Relaxed structures: Pnma GaO2H(100) on P-3m1 Ba3MgNb2O9(01-11)

4 cells of GaO2H(100) on 1 of Ba3MgNb2O9(01-11), with [010] along [2-1-10]; the film is strained by −2.9% and −3.4% in the plane and +2.9% along its normal. The learned potential PET-MAD placed the film on the substrate, for up to three pairs of terminations. DFT then relaxed up to 6 Å on each side of the interface, with the rest of the substrate held and the rest of the film rigid, and the same atoms of each slab alone.

The interface (15 Ba, 32 Ga, 32 H, 5 Mg, 10 Nb and 109 O atoms), relaxed in r2SCAN+rVV10:
203
Lattice="5.7618 0 0 2.8809 8.655 0 0 0 53.76" pbc="T T F"
O 1.434 4.282 6.942
O 4.33 4.282 6.95
O 1.377 1.495 6.951
O 4.388 1.495 6.951
O 4.263 7.087 6.957
O 7.263 7.085 6.959
Mg 5.763 8.623 6.961
Nb 5.764 2.79 7.053
Nb 2.883 5.791 7.071
Ba 2.883 2.836 8.898
O 2.881 5.711 8.94
Ba 5.764 5.759 8.884
Ba 2.881 8.603 8.886
O 5.764 2.853 8.961
O 5.763 8.642 9.041
O 1.435 1.417 11.023
O 4.33 1.419 11.021
O 4.365 4.232 11.015
O 7.159 4.232 11.014
Mg 2.88 5.739 11.028
O 4.363 7.24 11.038
O 7.16 7.24 11.04
Nb 5.761 8.548 10.958
Nb 5.761 2.922 11.108
O 5.762 2.845 12.999
Ba 2.881 2.86 13.064
Ba 5.762 5.746 13.066
O 2.881 5.761 13.131
Ba 2.881 8.63 13.065
O 5.762 8.63 13.065
O 1.48 1.368 15.093
O 4.282 1.368 15.093
Mg 5.762 2.865 15.104
O 1.479 4.361 15.114
O 4.282 4.361 15.114
Nb 2.881 5.677 15.053
O 4.321 7.192 15.104
O 7.202 7.192 15.104
Nb 2.881 0.052 15.155
Ba 2.881 2.869 17.143
O 2.881 5.754 17.142
Ba 5.762 5.754 17.142
Ba 2.881 8.638 17.142
O 5.762 8.623 17.076
O 5.762 2.884 17.208
Nb 5.762 2.8 19.13
O 1.401 1.484 19.191
O 4.36 1.484 19.191
O 1.44 4.315 19.181
O 4.321 4.315 19.181
Nb 2.881 5.83 19.232
O 4.282 7.146 19.17
O 7.241 7.146 19.17
Mg 5.762 8.643 19.181
Ba 2.876 2.851 21.214
O 5.769 2.909 21.228
O 2.879 5.721 21.152
Ba 5.763 5.763 21.206
Ba 2.883 8.642 21.207
O 2.875 0.016 21.275
O 4.342 1.437 23.229
O 7.18 7.228 23.245
Nb 5.767 8.535 23.239
O 1.433 1.445 23.273
Nb 5.742 2.931 23.331
O 4.35 4.266 23.313
Mg 2.883 5.745 23.262
O 4.356 7.228 23.259
O 7.169 4.258 23.358
Ba 0.009 0.019 25.221
O 2.916 0.022 25.181
O 5.707 2.8 25.247
Ba 2.836 2.771 25.281
Ba 5.781 5.742 25.272
O 2.967 5.958 25.39
H 2.693 5.554 26.23
O 1.75 4.53 27.491
O 4.587 0.631 27.771
O 1.65 0.672 27.828
O 4.619 4.996 27.751
H 4.61 1.577 28.099
H 1.643 1.588 28.246
H 4.591 5.907 28.154
Ga 3.111 4.074 28.704
Ga 6.096 4.052 28.655
Ga 3.12 8.386 28.838
Ga 6.015 8.419 28.761
O 4.59 2.877 29.103
O 4.582 7.202 29.167
O 7.443 7.22 29.182
O 1.707 2.828 29.286
O 3.144 5.063 30.322
O 6.031 5.052 30.305
O 3.15 0.744 30.377
O 6.005 0.742 30.409
Ga 4.577 1.928 30.816
Ga 4.592 6.184 30.835
Ga 7.459 6.202 30.8
Ga 1.699 1.873 30.899
H 6.035 3.902 31.332
H 3.131 3.904 31.352
H 3.127 8.211 31.385
H 6.035 8.21 31.35
O 3.156 2.973 31.735
O 6.005 2.974 31.732
O 3.143 7.261 31.718
O 6.021 7.267 31.713
O 1.699 1.15 32.823
O 4.58 1.15 32.823
O 4.58 5.477 32.823
O 7.461 5.477 32.823
H 1.7 0.229 33.228
H 4.581 0.229 33.228
H 1.7 4.556 33.228
H 4.581 4.556 33.228
Ga 3.14 2.238 33.693
Ga 6.021 2.238 33.693
Ga 3.14 6.566 33.693
Ga 6.021 6.566 33.693
O 1.699 3.356 34.226
O 4.58 3.356 34.226
O 4.58 7.683 34.226
O 7.461 7.683 34.226
O 3.138 1.193 35.337
O 6.019 1.193 35.337
O 3.138 5.52 35.337
O 6.019 5.52 35.337
Ga 1.698 0.076 35.867
Ga 4.579 0.076 35.867
Ga 1.698 4.404 35.867
Ga 4.579 4.404 35.867
H 3.137 2.398 36.326
H 6.018 2.398 36.326
H 3.137 6.725 36.326
H 6.018 6.725 36.326
O 3.137 3.317 36.736
O 6.018 3.317 36.736
O 3.137 7.645 36.736
O 6.018 7.645 36.736
O 1.696 0.765 37.843
O 4.577 0.765 37.843
O 1.696 5.093 37.843
O 4.577 5.093 37.843
H 1.696 1.686 38.25
H 4.577 1.686 38.25
H 4.577 6.013 38.25
H 7.457 6.013 38.25
Ga 3.135 3.999 38.714
Ga 6.016 3.999 38.714
Ga 3.135 8.327 38.714
Ga 6.016 8.327 38.714
O 1.695 2.88 39.245
O 4.576 2.88 39.245
O 4.576 7.207 39.245
O 7.457 7.207 39.245
O 0.253 0.713 40.36
O 3.133 0.713 40.36
O 3.133 5.04 40.36
O 6.014 5.04 40.36
Ga 1.693 1.834 40.89
Ga 4.574 1.834 40.89
Ga 4.574 6.161 40.89
Ga 7.455 6.161 40.89
H 3.132 3.847 41.356
H 6.013 3.847 41.356
H 3.132 8.175 41.356
H 6.013 8.175 41.356
O 3.133 2.926 41.762
O 6.014 2.926 41.762
O 3.133 7.253 41.762
O 6.014 7.253 41.762
O 1.693 1.127 42.866
O 4.574 1.127 42.866
O 4.574 5.454 42.866
O 7.455 5.454 42.866
H 1.691 0.186 43.24
H 4.572 0.186 43.24
H 1.691 4.513 43.24
H 4.572 4.513 43.24
Ga 3.133 2.197 43.746
Ga 6.014 2.197 43.746
Ga 3.133 6.525 43.746
Ga 6.014 6.525 43.746
O 1.693 3.347 44.217
O 4.574 3.347 44.217
O 4.574 7.674 44.217
O 7.455 7.674 44.217
O 3.132 1.23 45.419
O 6.013 1.23 45.419
O 3.132 5.557 45.419
O 6.013 5.557 45.419
Ga 1.693 0.021 45.826
Ga 4.574 0.021 45.826
Ga 1.693 4.348 45.826
Ga 4.574 4.348 45.826
H 3.133 2.572 46.607
H 6.014 2.572 46.607
H 3.133 6.9 46.607
H 6.014 6.9 46.607
O 3.134 3.527 46.839
O 6.015 3.527 46.839
O 3.134 7.855 46.839
O 6.015 7.855 46.839

The strained slab of Pnma GaO2H(100) alone (32 Ga, 32 H and 64 O atoms), relaxed in r2SCAN+rVV10:
128
Lattice="5.7618 0 0 2.8809 8.655 0 0 0 33.6" pbc="T T F"
O 1.699 0.54 7.256
O 4.58 0.54 7.255
O 1.7 4.866 7.254
O 4.58 4.867 7.255
H 1.699 1.498 7.464
H 4.581 1.497 7.464
H 4.58 5.824 7.463
H 7.462 5.823 7.463
Ga 3.14 4.049 8.264
Ga 6.021 4.049 8.264
Ga 3.139 8.376 8.265
Ga 6.021 8.376 8.265
O 1.7 2.842 8.682
O 4.58 2.842 8.682
O 4.58 7.17 8.682
O 7.461 7.169 8.682
O 0.259 0.72 9.872
O 3.14 0.72 9.873
O 3.139 5.048 9.872
O 6.019 5.048 9.872
Ga 1.699 1.869 10.345
Ga 4.58 1.869 10.345
Ga 4.579 6.197 10.345
Ga 7.46 6.197 10.345
H 3.141 3.879 10.866
H 6.021 3.879 10.866
H 3.138 8.207 10.867
H 6.019 8.207 10.866
O 3.14 2.936 11.231
O 6.021 2.937 11.231
O 3.139 7.265 11.232
O 6.019 7.265 11.232
O 1.699 1.139 12.331
O 4.58 1.139 12.331
O 4.58 5.466 12.331
O 7.461 5.466 12.331
H 1.7 0.217 12.737
H 4.581 0.217 12.737
H 1.7 4.545 12.737
H 4.581 4.545 12.737
Ga 3.14 2.227 13.201
Ga 6.021 2.227 13.201
Ga 3.14 6.555 13.201
Ga 6.021 6.555 13.201
O 1.699 3.345 13.734
O 4.58 3.345 13.734
O 4.58 7.672 13.734
O 7.461 7.672 13.734
O 3.138 1.182 14.845
O 6.019 1.182 14.845
O 3.138 5.509 14.845
O 6.019 5.509 14.845
Ga 1.698 0.065 15.376
Ga 4.579 0.065 15.376
Ga 1.698 4.393 15.376
Ga 4.579 4.393 15.376
H 3.137 2.387 15.834
H 6.018 2.387 15.834
H 3.137 6.714 15.834
H 6.018 6.714 15.834
O 3.137 3.306 16.244
O 6.018 3.306 16.244
O 3.137 7.634 16.244
O 6.018 7.634 16.244
O 1.696 0.754 17.352
O 4.577 0.754 17.352
O 1.696 5.082 17.352
O 4.577 5.082 17.352
H 1.695 1.675 17.758
H 4.576 1.675 17.758
H 4.576 6.002 17.758
H 7.457 6.002 17.758
Ga 3.135 3.988 18.223
Ga 6.016 3.988 18.223
Ga 3.135 8.316 18.223
Ga 6.016 8.316 18.223
O 1.694 2.869 18.753
O 4.575 2.869 18.753
O 4.575 7.196 18.753
O 7.456 7.196 18.753
O 0.252 0.702 19.868
O 3.133 0.702 19.868
O 3.133 5.029 19.868
O 6.014 5.029 19.868
Ga 1.693 1.823 20.398
Ga 4.574 1.823 20.398
Ga 4.574 6.15 20.398
Ga 7.454 6.15 20.398
H 3.132 3.836 20.864
H 6.013 3.836 20.864
H 3.132 8.164 20.864
H 6.013 8.164 20.864
O 3.133 2.915 21.27
O 6.014 2.915 21.27
O 3.133 7.242 21.27
O 6.014 7.242 21.27
O 1.693 1.116 22.374
O 4.574 1.116 22.374
O 4.574 5.443 22.374
O 7.455 5.443 22.374
H 1.691 0.175 22.748
H 4.572 0.175 22.748
H 1.691 4.502 22.748
H 4.572 4.502 22.748
Ga 3.133 2.186 23.254
Ga 6.014 2.186 23.254
Ga 3.133 6.514 23.254
Ga 6.014 6.514 23.254
O 1.693 3.336 23.726
O 4.574 3.336 23.726
O 4.574 7.663 23.726
O 7.455 7.663 23.726
O 3.132 1.219 24.927
O 6.013 1.219 24.927
O 3.132 5.546 24.927
O 6.013 5.546 24.927
Ga 1.693 0.01 25.335
Ga 4.574 0.01 25.335
Ga 1.693 4.337 25.335
Ga 4.574 4.337 25.335
H 3.133 2.561 26.116
H 6.014 2.561 26.116
H 3.133 6.889 26.116
H 6.014 6.889 26.116
O 3.134 3.516 26.347
O 6.015 3.516 26.347
O 3.134 7.844 26.347
O 6.015 7.844 26.347
